Relaxed structures from a DFT study of the gas-phase reaction C6H5NH2 + Si(OH)3(Si(OH)3) → SiH(OH)3 + Si(OH)3(NHC6H5); second reactant: a molecular model of an oxygen vacancy, surface modeled: silica

They can include metastable forms and fragments. Learned potentials proposed many of the starting structures.

A free molecule (6 C, 9 H, 1 N, 3 O and 1 Si atoms, singlet), relaxed in ωB97X-D3(BJ):
20
pbc="F F F"
O 0.146 -3.072 0.343
H -0.577 -3.322 -0.239
Si 1.229 -1.997 -0.251
O 0.942 -1.992 -1.868
H 1.334 -1.274 -2.375
O 2.734 -2.467 0.184
H 2.883 -3.414 0.266
N 1.157 -0.417 0.402
H 1.905 -0.162 1.029
C 0.127 0.527 0.318
C -1.019 0.291 -0.459
H -1.119 -0.643 -1.017
C -2.032 1.247 -0.529
H -2.917 1.041 -1.139
C -1.929 2.453 0.166
H -2.727 3.198 0.107
C -0.79 2.692 0.937
H -0.688 3.631 1.489
C 0.227 1.743 1.014
H 1.115 1.939 1.623

The products' complex (6 C, 13 H, 1 N, 6 O and 2 Si atoms, singlet), relaxed in ωB97X-D3(BJ):
28
pbc="F F F"
N -0.263 1.207 0.645
H 0.32 1.519 1.408
H 2.211 -0.75 0.896
C -0.917 -0.004 0.894
C -1.864 -0.53 -0.002
H -2.13 0.026 -0.904
C -2.467 -1.763 0.253
H -3.201 -2.152 -0.459
C -2.152 -2.493 1.4
H -2.628 -3.457 1.594
C -1.22 -1.968 2.298
H -0.959 -2.521 3.204
C -0.607 -0.742 2.049
H 0.131 -0.346 2.754
O 1.145 3.025 -0.527
H 1.199 3.902 -0.919
Si -0.279 2.211 -0.746
O -1.465 3.334 -0.827
H -2.148 3.187 -1.489
O -0.365 1.344 -2.115
H 0.164 0.522 -2.107
Si 2.507 -0.58 -0.539
O 1.129 -0.901 -1.411
H 0.483 -1.476 -0.982
O 3.027 0.9 -0.965
H 2.481 1.688 -0.811
O 3.696 -1.647 -0.88
H 4.17 -1.536 -1.71

The reactants' complex (6 C, 13 H, 1 N, 6 O and 2 Si atoms, singlet), relaxed in ωB97X-D3(BJ):
28
pbc="F F F"
N 0.415 -1.623 1.654
H 0.256 -0.955 2.398
H 0.596 -2.552 2.007
C -0.561 -1.568 0.633
C -1.545 -0.571 0.63
H -1.609 0.127 1.468
C -2.43 -0.462 -0.444
H -3.187 0.327 -0.433
C -2.355 -1.347 -1.521
H -3.047 -1.257 -2.362
C -1.383 -2.353 -1.511
H -1.311 -3.054 -2.347
C -0.485 -2.46 -0.448
H 0.297 -3.225 -0.46
O 0.642 0.527 -1.903
H 0.168 -0.311 -1.846
Si 1.702 0.869 -0.68
O 2.403 -0.484 -0.091
H 1.892 -0.942 0.607
O 2.835 1.876 -1.319
H 3.229 1.622 -2.16
Si 0.638 2.186 0.917
O -0.794 2.671 0.263
H -1 2.244 -0.577
O 0.349 1.416 2.358
H 0.72 1.878 3.119
O 1.543 3.483 1.375
H 2.022 3.937 0.674

The reactants' complex (6 C, 13 H, 1 N, 6 O and 2 Si atoms, singlet), relaxed in ωB97X-D3(BJ):
28
pbc="F F F"
N -2.791 -0.2 0.085
H -3.265 0.306 -0.652
H -3.461 -0.632 0.705
C -1.799 -1.087 -0.389
C -1.56 -2.305 0.26
H -2.177 -2.594 1.116
C -0.533 -3.143 -0.177
H -0.356 -4.089 0.342
C 0.269 -2.778 -1.262
H 1.076 -3.433 -1.599
C 0.031 -1.559 -1.906
H 0.663 -1.25 -2.742
C -0.993 -0.716 -1.475
H -1.157 0.248 -1.963
O 1.458 -0.721 1.128
H 1.105 -1.304 0.445
Si 1.886 0.796 0.688
O 2.581 0.679 -0.806
H 2.658 1.521 -1.271
O 2.918 1.337 1.858
H 3.604 0.73 2.156
Si 0.293 2.487 0.698
O 0.969 3.601 -0.318
H 0.463 4.399 -0.503
O 0.117 3.051 2.238
H 0.929 3.031 2.758
O -1.204 2.186 0.117
H -1.721 1.441 0.47

The products' complex (6 C, 13 H, 1 N, 6 O and 2 Si atoms, singlet), relaxed in ωB97X-D3(BJ):
28
pbc="F F F"
N 0.656 -0.112 -1.288
H 1.55 0.336 -1.427
H 1.802 0.87 1.314
C -0.379 0.772 -0.992
C -0.096 2.123 -0.716
H 0.938 2.475 -0.78
C -1.114 3.008 -0.365
H -0.866 4.053 -0.157
C -2.437 2.571 -0.27
H -3.233 3.264 0.012
C -2.725 1.233 -0.547
H -3.756 0.873 -0.489
C -1.716 0.339 -0.909
H -1.962 -0.7 -1.138
O 2.218 -2.288 -1.278
H 2.549 -2.157 -0.378
Si 0.656 -1.83 -1.45
O 0.147 -2.256 -2.94
H -0.017 -3.191 -3.094
O -0.353 -2.515 -0.362
H -0.396 -2.088 0.507
Si 1.327 -0.286 2.092
O -0.256 -0.621 1.839
H -0.785 0.021 1.344
O 2.243 -1.571 1.6
H 2.162 -2.379 2.119
O 1.482 -0.063 3.707
H 2.362 0.122 4.05
